Relaxed point defects in LaTiTaO6 (P312)

Each is one defect in a periodic cell, named by the atoms that it adds and removes. Nearby atoms may have rearranged, and its site needn't be the most stable one. Unless it was free, the lattice is the bulk crystal's, which may come from another functional.

One interstitial H atom (HLa8O48Ta8Ti8, charge +1), loosely relaxed in r2SCAN:
73
Lattice="0 0 -10.334 -5.2163 -9.035 0 -10.4327 0 0" pbc="T T T"
La -12.75 -4.493 -10.332
H -5.363 -4.571 -9.944
O -5.851 -4.523 -9.084
O -13.674 -8.984 -8.853
O -3.554 -2.885 -8.853
O -3.247 -0.065 -8.864
O -6.111 -7.413 -8.835
O -11.347 -7.278 -8.838
O -8.769 -6.253 -8.836
O -3.542 -6.126 -8.831
O -10.894 -4.525 -8.825
O -8.803 -2.724 -8.834
O -11.414 -1.761 -8.832
O -6.182 -1.622 -8.843
Ta -7.786 -7.582 -7.776
Ta -12.965 -7.484 -7.784
Ti -5.164 -6.109 -7.752
Ta -5.198 -2.938 -7.762
Ti -7.817 -1.455 -7.767
Ti -2.566 -1.547 -7.808
Ti -10.356 -6.021 -7.643
Ta -10.387 -3.009 -7.61
O -12.348 -9.007 -6.669
O -6.81 -6.231 -6.694
O -4.692 -4.53 -6.714
O -6.89 -2.854 -6.733
O -4.239 -1.709 -6.665
O -1.923 -0.071 -6.677
O -9.425 -7.383 -6.641
O -4.203 -7.282 -6.646
O -12.004 -6.149 -6.641
O -9.652 -4.526 -6.602
O -12.081 -2.891 -6.647
O -9.442 -1.609 -6.627
La -5.237 -8.948 -5.15
La -2.776 -4.536 -5.158
La -7.649 -4.555 -5.143
La -5.221 -0.031 -5.141
O -8.505 -8.986 -3.661
O -11.438 -7.391 -3.681
O -6.213 -7.252 -3.655
O -8.855 -6.138 -3.675
O -11.225 -4.533 -3.714
O -8.797 -2.908 -3.692
O -0.998 -1.615 -3.702
O -8.517 -0.075 -3.663
O -3.613 -6.231 -3.63
O -5.743 -4.522 -3.637
O -3.561 -2.805 -3.619
O -6.2 -1.738 -3.642
Ti -10.504 -6.036 -2.669
Ta -10.485 -3.003 -2.705
Ta -13.089 -7.587 -2.563
Ta -7.846 -7.467 -2.552
Ti -7.825 -1.568 -2.573
Ti -2.635 -1.449 -2.572
Ti -5.227 -6.018 -2.476
Ta -5.196 -3.015 -2.473
O -7.175 -8.977 -1.478
O -4.307 -7.407 -1.472
O -9.497 -7.262 -1.483
O -12.09 -6.283 -1.477
O -6.885 -6.102 -1.467
O -10.006 -4.529 -1.493
O -6.886 -2.894 -1.464
O -1.646 -2.722 -1.497
O -9.446 -1.785 -1.5
O -4.244 -1.612 -1.466
O -7.194 -0.08 -1.478
O -4.544 -4.525 -1.333
La -10.438 -8.948 -0.009
La -8.189 -4.48 -0.018
La -10.419 -0.135 -0.006

One interstitial H atom (HLa8O48Ta8Ti8, charge -1), loosely relaxed in r2SCAN:
73
Lattice="0 0 -10.334 -5.2163 -9.035 0 -10.4327 0 0" pbc="T T T"
O -11.332 -7.456 -8.793
O -6.101 -7.315 -8.824
O -8.762 -6.225 -8.828
O -3.523 -6.092 -8.793
O -11.116 -4.607 -8.82
O -5.857 -4.474 -8.829
O -8.842 -2.85 -8.827
O -3.635 -2.717 -8.821
O -1.04 -1.782 -8.821
O -6.262 -1.633 -8.821
O -8.612 -0.016 -8.789
O -3.149 -0.004 -8.823
Ta -13.039 -7.534 -7.809
Ti -10.393 -6.084 -7.755
Ti -5.179 -5.957 -7.752
Ta -7.747 -7.529 -7.709
Ta -10.477 -3.075 -7.707
Ta -5.248 -2.943 -7.699
Ti -7.9 -1.514 -7.748
Ti -2.608 -1.5 -7.626
O -6.796 -6.152 -6.655
O -9.764 -4.585 -6.65
O -6.919 -2.819 -6.652
O -9.4 -7.378 -6.636
O -4.198 -7.236 -6.625
O -11.986 -6.303 -6.624
O -4.546 -4.452 -6.636
O -1.712 -2.908 -6.629
O -9.517 -1.719 -6.634
O -4.275 -1.577 -6.628
O -7.281 -0.026 -6.624
O -1.841 -0.02 -6.63
La -15.464 -8.959 -5.108
La -10.589 -8.903 -5.106
La -13.059 -4.721 -5.11
La -7.834 -4.528 -5.148
O -6.303 -7.356 -3.752
O -6.124 -1.776 -3.754
O -8.875 -6.206 -3.735
O -5.847 -4.583 -3.741
O -11.043 -4.421 -3.744
O -3.481 -2.92 -3.66
O -8.757 -2.769 -3.741
O -0.942 -1.561 -3.656
O -3.389 -0.044 -3.657
O -13.621 -9.025 -3.589
O -11.459 -7.276 -3.59
O -14.047 -6.275 -3.589
Ti -5.241 -6.106 -2.668
Ti -10.496 -5.963 -2.657
Ti -7.739 -1.487 -2.668
Ti -2.605 -1.506 -2.681
Ta -7.907 -7.51 -2.581
Ta -5.189 -3.092 -2.593
Ta -10.37 -2.952 -2.579
Ta -13.044 -7.532 -2.201
O -4.511 -7.572 -1.631
O -12.127 -5.873 -1.613
O -6.83 -0.116 -1.639
O -7.297 -9.025 -1.472
O -9.554 -7.28 -1.498
O -6.924 -6.189 -1.531
O -4.576 -4.636 -1.503
O -9.716 -4.463 -1.528
O -6.825 -2.898 -1.536
O -11.986 -2.723 -1.47
O -4.182 -1.814 -1.474
O -9.341 -1.642 -1.498
H -13.049 -7.551 -0.419
La -7.813 -4.511 -0.018
La -2.643 -4.333 0.001
La -5.049 -0.075 -0.002
La -0.141 -0.111 -0.002

One interstitial H atom (HLa8O48Ta8Ti8, atomic moments summing to 0.9 μB), loosely relaxed in r2SCAN:
73
Lattice="0 0 -10.334 -5.2163 -9.035 0 -10.4327 0 0" pbc="T T T"
O -6.193 -7.204 -8.874
O -8.838 -6.333 -8.857
O -3.559 -6.106 -8.884
O -11.168 -4.68 -8.878
O -8.814 -2.982 -8.86
O -11.438 -1.806 -8.857
O -11.379 -7.64 -8.813
O -5.884 -4.357 -8.827
O -3.633 -2.7 -8.817
O -6.154 -1.371 -8.777
O -8.739 -0.038 -8.83
O -3.047 -0.005 -8.835
H -6.038 -0.5 -8.363
Ta -13.116 -7.549 -7.901
Ti -10.452 -6.157 -7.769
Ti -5.232 -5.945 -7.793
Ta -10.493 -3.18 -7.8
Ti -8.062 -1.552 -7.755
Ta -7.775 -7.519 -7.616
Ta -5.179 -2.957 -7.617
Ti -2.559 -1.497 -7.635
O -4.291 -7.217 -6.696
O -12.063 -6.354 -6.673
O -6.872 -6.069 -6.659
O -9.813 -4.664 -6.657
O -12.142 -2.963 -6.688
O -6.885 -2.734 -6.673
O -9.449 -7.468 -6.631
O -4.519 -4.413 -6.602
O -9.555 -1.847 -6.609
O -4.25 -1.512 -6.631
O -7.445 -0.011 -6.621
O -1.765 0 -6.634
La -15.348 -9.002 -5.178
La -10.752 -8.953 -5.156
La -12.966 -4.724 -5.154
La -7.897 -4.374 -5.18
O -13.468 -9.01 -3.656
O -6.199 -7.465 -3.711
O -11.417 -7.151 -3.67
O -14.057 -6.306 -3.666
O -8.818 -6.108 -3.728
O -5.913 -4.631 -3.688
O -11.06 -4.372 -3.685
O -3.534 -2.934 -3.683
O -8.776 -2.672 -3.676
O -6.156 -1.752 -3.677
O -0.987 -1.522 -3.665
O -3.464 -0.021 -3.697
Ta -7.885 -7.517 -2.753
Ti -2.661 -1.519 -2.704
Ti -5.225 -6.114 -2.588
Ti -10.451 -5.874 -2.58
Ta -5.227 -3.113 -2.625
Ta -10.398 -2.862 -2.574
Ti -7.739 -1.472 -2.476
Ta -12.991 -7.501 -2.434
O -12.169 -9.009 -1.474
O -7.471 -9.019 -1.472
O -14.687 -7.45 -1.472
O -9.474 -7.155 -1.525
O -6.841 -6.312 -1.531
O -12.078 -6.043 -1.479
O -4.576 -4.646 -1.506
O -9.742 -4.385 -1.501
O -6.862 -2.899 -1.498
O -1.603 -2.672 -1.48
O -4.215 -1.856 -1.481
O -9.407 -1.522 -1.484
La -9.976 -8.989 -0.154
La -7.815 -4.692 -0.002
La -2.68 -4.289 -0.012
La -0.303 -0.007 -0.005

One interstitial H atom (HLa8O48Ta8Ti8, charge +1), relaxed in HSE06:
73
Lattice="0 0 -10.334 -5.2163 -9.035 0 -10.4327 0 0" pbc="T T T"
H -5.358 -4.573 -9.933
O -5.842 -4.525 -9.078
O -13.672 -8.994 -8.851
O -3.245 -0.057 -8.855
O -6.113 -7.41 -8.825
O -11.355 -7.285 -8.839
O -8.772 -6.247 -8.836
O -13.974 -6.138 -8.823
O -10.905 -4.525 -8.832
O -3.549 -2.875 -8.844
O -8.804 -2.733 -8.834
O -11.416 -1.753 -8.832
O -6.174 -1.628 -8.842
Ta -7.789 -7.571 -7.776
Ta -12.968 -7.495 -7.784
Ta -5.188 -2.931 -7.758
Ti -7.814 -1.465 -7.774
Ti -2.557 -1.537 -7.804
Ti -5.159 -6.117 -7.747
Ti -10.365 -6.021 -7.654
Ta -10.392 -3.01 -7.625
O -12.349 -9.015 -6.678
O -9.428 -7.375 -6.653
O -14.636 -7.29 -6.652
O -12.008 -6.157 -6.654
O -6.806 -6.232 -6.695
O -4.686 -4.53 -6.723
O -12.074 -2.886 -6.654
O -6.88 -2.852 -6.739
O -4.231 -1.707 -6.664
O -1.926 -0.06 -6.681
O -9.664 -4.524 -6.619
O -9.442 -1.618 -6.643
La -5.239 -8.956 -5.141
La -7.66 -4.55 -5.142
La -2.766 -4.539 -5.146
La -5.223 -0.018 -5.131
O -11.435 -7.382 -3.669
O -6.218 -7.257 -3.65
O -8.852 -6.146 -3.662
O -11.212 -4.531 -3.699
O -8.799 -2.899 -3.68
O -0.996 -1.623 -3.691
O -8.515 -0.065 -3.655
O -8.502 -8.995 -3.65
O -3.616 -6.233 -3.628
O -5.755 -4.524 -3.634
O -3.569 -2.803 -3.612
O -6.206 -1.731 -3.636
Ti -10.496 -6.037 -2.658
Ta -10.479 -2.999 -2.695
Ta -13.089 -7.577 -2.56
Ti -7.827 -1.556 -2.571
Ti -2.635 -1.459 -2.566
Ta -7.844 -7.477 -2.548
Ti -5.232 -6.019 -2.481
Ta -5.208 -3.013 -2.48
O -7.175 -8.984 -1.481
O -4.306 -7.401 -1.48
O -9.491 -7.271 -1.483
O -12.087 -6.277 -1.479
O -6.886 -6.11 -1.475
O -9.998 -4.528 -1.49
O -6.888 -2.887 -1.471
O -1.644 -2.732 -1.499
O -9.445 -1.778 -1.498
O -4.249 -1.621 -1.473
O -7.197 -0.068 -1.481
O -4.552 -4.522 -1.355
La -10.442 -8.958 -0.016
La -12.761 -4.496 -0.009
La -8.185 -4.479 -0.025
La -10.417 -0.119 -0.013

One interstitial H atom (HLa8O48Ta8Ti8, charge -1), loosely relaxed in HSE06:
73
Lattice="0 0 -10.334 -5.2163 -9.035 0 -10.4327 0 0" pbc="T T T"
O -11.342 -7.439 -8.789
O -6.116 -7.317 -8.815
O -8.774 -6.223 -8.819
O -3.534 -6.109 -8.789
O -11.109 -4.596 -8.813
O -5.857 -4.486 -8.819
O -8.831 -2.842 -8.818
O -3.628 -2.731 -8.818
O -1.03 -1.77 -8.818
O -6.253 -1.643 -8.813
O -8.591 -0.015 -8.787
O -3.163 -0.003 -8.819
Ta -13.039 -7.533 -7.804
Ti -10.4 -6.072 -7.752
Ta -7.762 -7.53 -7.71
Ti -5.187 -5.969 -7.747
Ta -10.468 -3.062 -7.711
Ta -5.24 -2.956 -7.703
Ti -7.885 -1.514 -7.746
Ti -2.608 -1.502 -7.641
O -6.804 -6.161 -6.657
O -9.767 -4.574 -6.655
O -6.906 -2.819 -6.655
O -9.411 -7.372 -6.64
O -4.207 -7.251 -6.631
O -11.995 -6.289 -6.631
O -4.547 -4.464 -6.64
O -1.701 -2.893 -6.641
O -9.504 -1.714 -6.639
O -4.266 -1.595 -6.639
O -7.265 -0.025 -6.631
O -1.86 -0.02 -6.64
La -15.484 -8.965 -5.109
La -10.575 -8.918 -5.108
La -13.052 -4.701 -5.11
La -7.834 -4.524 -5.145
O -6.289 -7.352 -3.74
O -8.862 -6.206 -3.725
O -5.853 -4.572 -3.729
O -11.043 -4.434 -3.734
O -3.492 -2.908 -3.656
O -8.763 -2.778 -3.728
O -6.136 -1.767 -3.74
O -0.949 -1.576 -3.652
O -3.374 -0.042 -3.655
O -13.635 -9.031 -3.583
O -11.447 -7.286 -3.585
O -14.045 -6.261 -3.584
Ti -5.236 -6.097 -2.666
Ti -10.489 -5.973 -2.656
Ti -7.751 -1.485 -2.663
Ti -2.606 -1.507 -2.682
Ta -7.896 -7.51 -2.578
Ta -5.196 -3.085 -2.587
Ta -10.375 -2.961 -2.575
Ta -13.043 -7.53 -2.21
O -4.506 -7.551 -1.635
O -12.111 -5.884 -1.62
O -6.854 -0.122 -1.638
O -7.28 -9.027 -1.483
O -9.541 -7.286 -1.503
O -6.917 -6.191 -1.531
O -4.578 -4.622 -1.506
O -9.72 -4.468 -1.528
O -6.829 -2.894 -1.534
O -11.997 -2.738 -1.482
O -4.189 -1.798 -1.484
O -9.355 -1.65 -1.502
H -13.049 -7.542 -0.444
La -7.814 -4.514 -0.02
La -2.636 -4.351 -0.004
La -5.065 -0.072 -0.006
La -0.129 -0.095 -0.006

One interstitial H atom (HLa8O48Ta8Ti8, atomic moments summing to 0.9 μB), loosely relaxed in HSE06:
73
Lattice="0 0 -10.334 -5.2163 -9.035 0 -10.4327 0 0" pbc="T T T"
La -10.412 -8.976 -10.312
La -8.231 -4.46 -10.33
La -12.716 -4.435 -10.323
H -5.382 -4.494 -9.945
O -5.885 -4.477 -9.104
O -13.843 -6.068 -8.887
O -13.717 -8.965 -8.835
O -6.116 -7.477 -8.828
O -11.309 -7.321 -8.808
O -8.727 -6.27 -8.825
O -10.84 -4.546 -8.847
O -3.587 -2.874 -8.849
O -8.821 -2.707 -8.833
O -11.44 -1.814 -8.838
O -6.197 -1.613 -8.834
O -3.244 -0.092 -8.836
Ti -5.164 -6.091 -7.85
Ta -13.026 -7.445 -7.793
Ti -2.569 -1.557 -7.799
Ti -7.81 -1.429 -7.765
Ta -7.761 -7.587 -7.73
Ti -10.357 -6.069 -7.686
Ta -5.204 -2.937 -7.729
Ta -10.377 -3.03 -7.579
O -12.327 -9.024 -6.699
O -11.97 -6.151 -6.656
O -4.679 -4.496 -6.701
O -12.088 -2.945 -6.663
O -6.912 -2.854 -6.736
O -4.25 -1.689 -6.66
O -1.908 -0.116 -6.67
O -9.435 -7.412 -6.65
O -14.53 -7.25 -6.564
O -6.84 -6.311 -6.622
O -9.633 -4.536 -6.614
O -9.465 -1.603 -6.633
La -10.475 -9.029 -5.151
La -5.211 -8.853 -5.169
La -7.634 -4.595 -5.164
La -2.799 -4.62 -5.183
O -8.521 -8.976 -3.653
O -11.459 -7.369 -3.658
O -8.875 -6.135 -3.654
O -11.229 -4.522 -3.709
O -8.787 -2.908 -3.691
O -0.981 -1.586 -3.71
O -6.236 -7.245 -3.633
O -3.636 -6.256 -3.603
O -5.748 -4.533 -3.635
O -3.553 -2.809 -3.628
O -6.197 -1.733 -3.643
O -8.503 -0.072 -3.645
Ti -10.514 -6.025 -2.657
Ta -10.483 -2.986 -2.74
Ti -7.823 -1.566 -2.58
Ti -2.639 -1.451 -2.616
Ta -13.098 -7.587 -2.514
Ta -7.861 -7.466 -2.533
Ta -5.2 -3.015 -2.489
Ti -5.238 -6.015 -2.449
O -7.198 -8.973 -1.48
O -4.327 -7.425 -1.462
O -9.515 -7.258 -1.478
O -12.109 -6.26 -1.472
O -6.899 -6.098 -1.464
O -10.025 -4.511 -1.501
O -6.876 -2.895 -1.478
O -1.63 -2.683 -1.523
O -9.434 -1.788 -1.516
O -4.239 -1.625 -1.488
O -7.182 -0.08 -1.472
O -4.539 -4.524 -1.366
La -10.457 -0.184 -0.001
